Relaxed surfaces of InN (P63mc)

Miller indices refer to the conventional cell with roughly a = 3.5 Å, c = 11.5 Å. A slab's termination, or an adsorbate's site, needn't be the most stable one. Unless it was free, the lattice is the bulk crystal's, which may come from another functional.

A (11-20) slab (24 In and 24 N atoms), relaxed in r2SCAN+rVV10:
48
Lattice="6.1151 0 0 0 11.4661 0 0 0 23.1664" pbc="T T F"
N 0 2.155 7.101
N 2.116 4.987 7.146
N 0 7.888 7.101
N 3.999 10.72 7.146
In 5.877 0.118 7.315
In 0.238 5.851 7.315
In 1.885 2.952 7.389
In 4.23 8.685 7.389
N 3.094 2.128 8.944
In 5.114 2.865 8.879
N 5.149 5.012 8.905
In 3.117 5.701 8.893
N 3.021 7.861 8.944
In 1.001 8.598 8.879
N 0.966 10.745 8.905
In 2.998 11.434 8.893
N 0.018 2.145 10.678
In 2.062 2.849 10.731
N 2.085 5.009 10.697
In 0.04 5.712 10.708
N 6.097 7.878 10.678
In 4.053 8.582 10.731
N 4.031 10.742 10.697
In 6.075 11.445 10.708
In 5.12 2.849 12.435
In 0.995 8.582 12.435
N 3.075 2.145 12.489
N 5.142 5.009 12.469
In 3.098 5.712 12.458
N 3.04 7.878 12.489
N 0.973 10.742 12.469
In 3.017 11.445 12.458
N 0.036 2.128 14.222
N 6.079 7.861 14.222
In 2.056 2.865 14.287
N 2.091 5.012 14.262
In 0.06 5.701 14.274
In 4.059 8.598 14.287
N 4.024 10.745 14.262
In 6.056 11.434 14.274
In 4.942 2.952 15.778
In 1.173 8.685 15.778
In 2.819 0.118 15.851
In 3.296 5.851 15.851
N 5.173 4.987 16.02
N 0.942 10.72 16.02
N 3.057 2.155 16.066
N 3.058 7.888 16.066

A (10-10) slab (16 In and 16 N atoms), relaxed in r2SCAN+rVV10:
32
Lattice="3.5306 0 0 0 11.4661 0 0 0 25.5511" pbc="T T F"
N 0 10.778 7.125
In 0 8.801 7.448
In 1.765 0.167 7.924
N 1.765 7.776 8.098
N 1.765 2.249 8.22
In 1.765 5.706 8.486
In 0 2.759 9.183
N 0 4.971 9.295
N 1.765 10.755 10.104
In 1.765 8.637 10.257
In 0 11.453 11.115
N 0 7.847 11.192
N 0 2.14 11.306
In 0 5.696 11.39
In 1.765 2.828 12.28
N 1.765 4.991 12.357
N 0 10.724 13.195
In 0 8.561 13.271
N 1.765 7.873 14.245
In 1.765 11.429 14.162
N 1.765 2.114 14.359
In 1.765 5.72 14.437
In 0 2.904 15.294
N 0 5.022 15.447
N 1.765 10.704 16.256
In 1.765 8.492 16.368
In 0 11.44 17.065
N 0 7.982 17.331
N 0 2.043 17.453
In 0 5.9 17.627
In 1.765 3.068 18.104
N 1.765 5.045 18.426

A (21-30) slab (36 In and 36 N atoms), relaxed in r2SCAN+rVV10:
72
Lattice="9.341 0 0 0 11.4661 0 0 0 24.3557" pbc="T T F"
N 0.644 10.722 7.114
In 0.829 8.715 7.417
N 2.738 2.158 7.485
N 2.714 7.882 7.491
In 2.446 0.125 7.64
In 2.94 5.857 7.744
N 4.798 4.982 7.966
In 4.514 2.942 8.165
N 6.627 10.755 8.307
In 8.569 0.114 8.479
N 8.642 7.789 8.62
In 6.742 8.744 8.583
N 8.693 2.208 8.702
In 1.325 2.824 8.985
N 1.424 4.998 9.038
In 8.801 5.716 8.976
In 3.363 8.61 9.422
N 3.324 10.749 9.437
In 5.325 11.453 9.815
N 5.39 2.137 9.931
In 5.408 5.69 9.884
N 5.33 7.849 9.883
In 7.414 2.811 10.231
N 7.384 4.985 10.324
N 9.306 10.752 10.525
In 0.01 8.617 10.654
N 2.039 2.159 10.99
N 2.001 7.86 10.963
In 1.954 11.46 10.972
In 2.069 5.695 11.053
In 4.023 2.842 11.462
N 4.061 5.006 11.451
In 5.975 8.579 11.849
N 5.962 10.738 11.797
N 7.995 7.866 12.13
In 7.986 11.44 12.065
N 8.019 2.133 12.226
In 8.028 5.706 12.291
In 0.697 2.846 12.507
N 0.71 5.005 12.559
In 2.649 8.575 12.894
N 2.611 10.739 12.905
In 4.603 11.428 13.302
N 4.671 2.127 13.393
In 4.718 5.727 13.384
N 4.633 7.892 13.366
In 6.662 2.884 13.702
N 6.708 5.018 13.83
N 8.629 10.718 14.032
In 8.599 8.544 14.124
N 1.282 7.87 14.425
N 1.342 2.116 14.473
In 1.348 5.719 14.541
In 1.264 11.423 14.472
In 3.309 2.877 14.933
N 3.349 5.016 14.918
N 5.248 10.731 15.317
In 5.347 8.557 15.371
In 7.212 11.449 15.38
N 7.371 2.056 15.736
N 7.32 7.941 15.654
In 9.271 3.011 15.773
In 7.444 5.847 15.877
N 0.045 5.022 16.048
In 2.158 8.675 16.191
N 1.874 10.715 16.389
In 3.732 0.124 16.612
In 4.226 5.858 16.716
N 3.958 2.149 16.865
In 5.843 2.982 16.939
N 3.934 7.891 16.87
N 6.028 4.989 17.241

A (0001) slab (4 In and 4 N atoms), relaxed in r2SCAN+rVV10 with the first 4 atoms held:
8
Lattice="3.5306 0 0 -1.7653 3.0576 0 0 0 23.6421" pbc="T T F"
N 1.765 1.019 10.035
In 0 0 10.739
N 0 0 12.903
In 0 2.038 13.61
N 0 0 7.415
In 1.765 1.019 7.802
N 0 2.038 15.853
In 0 0 16.481
